Relaxed surfaces of CsHf6N8 (P-3m1)

Miller indices refer to the conventional cell with roughly a = 6.5 Å, c = 12.6 Å. A slab's termination, or an adsorbate's site, needn't be the most stable one. Unless it was free, the lattice is the bulk crystal's, which may come from another functional.

A (0001) slab (2 Cs, 12 Hf and 16 N atoms), relaxed in r2SCAN+rVV10:
30
Lattice="6.463 0 0 -3.2315 5.5971 0 0 0 28.9028" pbc="T T F"
Cs 0 3.731 8.405
N 0 0 10.827
N -1.596 2.81 10.793
N 1.596 2.81 10.793
N 0 5.575 10.793
Hf 3.231 1.866 11.6
Hf 0 1.855 11.679
Hf -1.625 4.67 11.679
Hf 1.625 4.67 11.679
N 1.62 0.935 13.202
N 4.843 0.935 13.202
N 0 3.731 13.22
N 3.231 3.726 13.202
Hf 0 0 14.451
Hf 3.231 0 14.451
Hf -1.616 2.799 14.451
Hf 1.616 2.799 14.451
N 0 1.871 15.701
N 3.231 1.866 15.683
N -1.611 4.662 15.701
N 1.611 4.662 15.701
Hf 1.606 0.927 17.224
Hf 4.857 0.927 17.224
Hf 3.231 3.742 17.224
Hf 0 3.731 17.303
N 0 0 18.075
N 3.231 0.022 18.109
N 1.635 2.787 18.109
N 4.828 2.787 18.109
Cs 3.231 1.866 20.498

A (10-10) slab (4 Cs, 24 Hf and 32 N atoms), relaxed in r2SCAN+rVV10 with the first 24 atoms held:
60
Lattice="6.463 0 0 0 12.592 0 0 0 27.5816" pbc="T T F"
N 3.231 1.239 11.925
N 0 1.251 11.922
Cs 3.231 6.261 11.925
Hf 0 9.792 11.933
Hf 3.231 9.84 11.925
Hf 1.609 2.8 12.862
Hf 4.854 2.8 12.862
N 1.618 11.341 12.856
N 4.845 11.341 12.856
Hf 0 0 13.791
Hf 3.231 0 13.791
N 0 3.65 13.791
N 3.231 3.657 13.794
N 0 8.942 13.791
N 3.231 8.935 13.787
N 1.618 1.251 14.725
N 4.845 1.251 14.725
Hf 1.609 9.792 14.72
Hf 4.854 9.792 14.72
Hf 0 2.8 15.649
Hf 3.231 2.752 15.657
Cs 3.231 6.331 15.657
N 0 11.341 15.66
N 3.231 11.353 15.657
N 0 10.536 7.94
N 3.231 9.147 8.189
Hf 0 12.55 8.436
Hf 1.717 9.95 9.104
Hf 4.746 9.95 9.104
N 1.481 1.173 9.213
N 4.982 1.173 9.213
Cs 0 6.388 9.821
Hf 3.231 2.414 10.126
Hf 0 2.506 10.216
N 3.231 11.262 10.155
N 0 11.435 10.325
N 1.661 3.564 10.879
N 4.802 3.564 10.879
N 1.6 8.939 10.931
N 4.863 8.939 10.931
Hf 1.656 12.506 10.992
Hf 4.807 12.506 10.992
Hf 1.568 0.087 16.588
Hf 4.895 0.087 16.588
N 1.638 3.651 16.654
N 4.825 3.651 16.654
N 1.574 9.033 16.697
N 4.889 9.033 16.697
N 3.231 1.161 17.263
N 0 1.335 17.426
Hf 3.231 10.073 17.371
Hf 0 10.185 17.449
Cs 0 6.153 17.837
N 1.748 11.415 18.368
N 4.715 11.415 18.368
Hf 1.526 2.639 18.473
Hf 4.937 2.639 18.473
Hf 3.231 0.031 19.143
N 0 3.495 19.343
N 3.231 2.042 19.648

A (01-12) slab (6 Cs, 36 Hf and 48 N atoms), relaxed in r2SCAN+rVV10 with the first 30 atoms held:
90
Lattice="6.463 0 0 0 16.8484 0 0 0 28.0298" pbc="T T F"
Cs 0 9.69 12.373
Hf 1.622 5.194 12.63
Hf 4.841 5.194 12.63
N 3.231 6.447 12.759
N 0 6.454 12.758
N 0 3.405 12.967
N 3.231 3.412 12.957
Hf 1.616 1.859 13.093
Hf 4.847 1.859 13.093
N 0 0.307 13.23
N 3.231 0.313 13.219
N 0 14.12 13.427
N 3.231 14.113 13.428
Hf 1.609 15.373 13.556
Hf 4.854 15.373 13.556
Cs 3.231 10.878 13.813
Hf 3.231 7.046 14.713
Hf 0 7.015 14.751
N 1.613 8.31 14.845
N 4.85 8.31 14.845
N 1.613 5.275 15.052
N 4.85 5.275 15.052
Hf 0 3.719 15.185
Hf 3.231 3.719 15.185
N 1.613 2.163 15.318
N 4.85 2.163 15.318
N 1.613 15.976 15.524
N 4.85 15.976 15.524
Hf 0 0.422 15.619
Hf 3.231 0.392 15.657
Cs 3.231 5.568 8.071
N 0 2.622 8.563
N 3.231 2.622 8.586
Hf 1.615 1.357 8.732
Hf 4.848 1.357 8.732
N 0 16.524 8.824
N 3.231 16.545 8.859
N 3.231 10.505 9.021
N 0 13.564 9.117
N 3.231 13.59 9.131
Hf 1.607 14.958 9.085
Hf 4.856 14.958 9.085
N 0 10.453 9.223
Hf 1.62 11.603 9.331
Hf 4.843 11.603 9.331
Cs 0 7.623 9.451
Hf 0 3.385 10.506
Hf 3.231 3.278 10.626
N 1.635 4.614 10.628
N 4.828 4.614 10.628
N 1.609 1.574 10.849
N 4.854 1.574 10.849
Hf 0 0.006 11.077
N 1.617 15.276 11.145
N 4.846 15.276 11.145
Hf 3.231 16.823 11.081
N 1.624 12.187 11.346
N 4.839 12.187 11.346
Hf 0 13.414 11.495
Hf 3.231 13.439 11.457
Cs 3.231 13.5 16.739
Hf 1.61 9.049 16.79
Hf 4.853 9.049 16.79
N 0 10.25 16.905
N 3.231 10.256 16.934
N 0 7.137 17.121
N 3.231 7.129 17.122
Hf 1.623 5.593 17.205
Hf 4.84 5.593 17.205
N 0 4.024 17.424
N 3.231 4.02 17.43
N 0 0.974 17.616
N 3.231 0.976 17.623
Hf 1.616 2.188 17.785
Hf 4.847 2.188 17.785
Hf 0 10.832 18.912
Hf 3.231 10.819 18.98
Cs 0 14.651 19.031
N 1.618 8.865 19.13
N 4.845 8.865 19.13
N 1.613 11.954 19.144
N 4.85 11.954 19.144
Hf 0 7.489 19.175
Hf 3.231 7.49 19.177
N 1.613 5.925 19.415
N 4.85 5.925 19.415
Hf 0 4.24 19.566
Hf 3.231 4.237 19.562
N 1.614 3.013 19.695
N 4.849 3.013 19.695

A (10-10) slab (4 Cs, 24 Hf and 32 N atoms), relaxed in r2SCAN+rVV10 with the first 24 atoms held:
60
Lattice="6.463 0 0 0 12.592 0 0 0 27.5742" pbc="T T F"
N 1.613 1.251 11.923
N 4.85 1.251 11.923
Hf 1.622 9.792 11.918
Hf 4.841 9.792 11.918
Hf 3.231 2.8 12.847
Hf 0 2.752 12.854
Cs 0 6.331 12.854
N 3.231 11.341 12.857
N 0 11.353 12.854
Hf 1.616 0 13.787
Hf 4.847 0 13.787
N 1.613 3.657 13.785
N 4.85 3.657 13.785
N 1.619 8.935 13.789
N 4.844 8.935 13.789
N 3.231 1.239 14.72
N 0 1.251 14.717
Cs 3.231 6.261 14.72
Hf 0 9.792 14.728
Hf 3.231 9.84 14.72
Hf 1.609 2.8 15.657
Hf 4.854 2.8 15.657
N 1.618 11.341 15.651
N 4.845 11.341 15.651
N 1.607 10.547 7.934
N 4.84 9.115 8.218
Hf 1.604 12.561 8.437
Hf 6.375 9.929 9.11
Hf 3.323 9.978 9.1
N 0.127 1.178 9.217
N 3.088 1.172 9.206
Cs 4.515 6.421 9.568
Hf 4.849 2.401 10.126
Hf 1.611 2.536 10.206
N 4.85 11.256 10.155
N 1.611 11.424 10.324
N 3.282 3.542 10.885
N 6.406 3.545 10.896
N 0.005 8.92 10.94
N 3.218 8.948 10.91
Hf 3.269 12.511 10.995
Hf 6.414 12.497 10.985
Hf 0.037 0.081 16.579
Hf 3.182 0.095 16.59
N 3.236 3.671 16.634
N 6.449 3.644 16.664
N 3.175 9.047 16.678
N 0.05 9.05 16.69
N 4.843 1.168 17.251
N 1.619 1.336 17.42
Hf 4.843 10.056 17.368
Hf 1.618 10.191 17.448
Cs 1.283 6.171 18.006
N 3.358 11.414 18.357
N 6.319 11.42 18.369
Hf 0.091 2.614 18.475
Hf 3.143 2.663 18.465
Hf 4.836 0.031 19.137
N 1.608 3.477 19.356
N 4.838 2.045 19.64

A (01-13) slab (8 Cs, 48 Hf and 64 N atoms), relaxed in r2SCAN+rVV10 with the first 62 atoms held:
120
Lattice="6.463 0 0 -3.2315 20.9883 0 0 0 32.1479" pbc="T T F"
Hf 1.616 2.239 12.64
Hf 4.847 2.239 12.64
N 0 0.745 13.083
N 3.231 0.749 13.071
N 1.613 8.909 13.071
N 4.85 8.909 13.071
Hf 0 7.622 13.236
Hf 3.231 7.644 13.193
Cs 3.231 14.246 13.731
Hf -1.622 20.052 13.758
Hf 1.622 20.052 13.758
N 1.613 5.976 13.878
N 4.85 5.976 13.878
N 0 18.792 13.884
N 3.231 18.798 13.881
Hf 0 4.478 14.319
Hf 3.231 4.478 14.319
N 1.613 2.98 14.759
N 4.85 2.98 14.759
N 0 11.146 14.756
N 3.231 11.153 14.753
Hf 1.609 9.893 14.879
Hf 4.854 9.893 14.879
Cs 0 15.698 14.906
Hf 0 1.334 15.401
Hf 3.231 1.311 15.444
N 1.613 0.047 15.566
N 4.85 0.047 15.566
N 0 8.211 15.555
N 3.231 8.207 15.566
Hf 1.616 6.717 15.998
Hf 4.847 6.717 15.998
N 0 5.227 16.429
N 3.231 5.222 16.441
N -1.619 13.387 16.429
N 1.619 13.387 16.429
Hf 0 12.122 16.551
Hf 3.231 12.1 16.594
Hf 1.622 3.541 17.116
Hf 4.841 3.541 17.116
Cs 0 18.724 17.089
N 0 2.281 17.242
N 3.231 2.288 17.239
N 1.618 10.454 17.236
N 4.845 10.454 17.236
Hf 0 8.956 17.677
Hf 3.231 8.956 17.677
N 1.618 7.458 18.117
N 4.845 7.458 18.117
N 0 15.63 18.111
N 3.231 15.624 18.114
Hf -1.622 14.37 18.237
Hf 1.622 14.37 18.237
Cs 3.231 20.175 18.264
Hf 0 5.789 18.802
Hf 3.231 5.812 18.759
N 1.619 4.525 18.924
N 4.844 4.525 18.924
N 0 12.685 18.924
N 3.231 12.689 18.913
Hf -1.616 11.195 19.356
Hf 1.616 11.195 19.356
Cs 0 6.578 8.387
N 1.594 4.349 9.69
N 4.869 4.349 9.69
Hf 0 3.102 10.122
Hf 3.231 3.14 10.099
N 1.616 1.516 10.533
N 4.847 1.516 10.533
Hf 0 -0.001 11.1
Hf 3.231 0.005 11.094
N 0 6.659 11.382
N 3.231 6.68 11.383
N -1.613 19.665 11.397
N 1.613 19.665 11.397
Hf 1.628 5.416 11.534
Hf 4.835 5.416 11.534
Cs 3.231 10.919 11.521
N 3.231 3.752 12.137
Hf 0 17.779 12.052
Hf 3.231 17.77 12.094
N 0 3.745 12.155
N -1.613 16.626 12.183
N 1.613 16.626 12.183
N 0 9.71 19.811
N 3.231 9.718 19.79
N -1.609 17.93 19.76
N 1.609 17.93 19.76
Hf 0 16.697 19.913
Hf 3.231 16.713 19.866
Hf 1.607 8.031 20.464
Hf 4.856 8.031 20.464
N 0 6.794 20.583
N 3.231 6.801 20.584
N -1.618 14.931 20.577
N 1.618 14.931 20.577
Cs 0 2.061 20.709
Hf 0 13.427 20.964
Hf 3.231 13.429 20.962
N -1.61 11.93 21.503
N 1.61 11.93 21.503
N 3.231 20.066 21.464
Hf -1.625 18.915 21.625
Hf 1.625 18.915 21.625
N 0 20.003 21.765
Hf 0 10.21 22.22
Hf 3.231 10.262 22.172
N 0 16.986 22.195
N 3.231 17.036 22.224
N 1.638 8.984 22.303
N 4.825 8.984 22.303
Hf -1.619 15.674 22.529
Hf 1.619 15.674 22.529
N 0 14.184 23.077
N 3.231 14.188 23.079
Hf -1.613 12.573 23.547
Hf 1.613 12.573 23.547
Cs 3.231 6.707 23.638
N 0 11.383 23.933
N 3.231 11.389 23.918
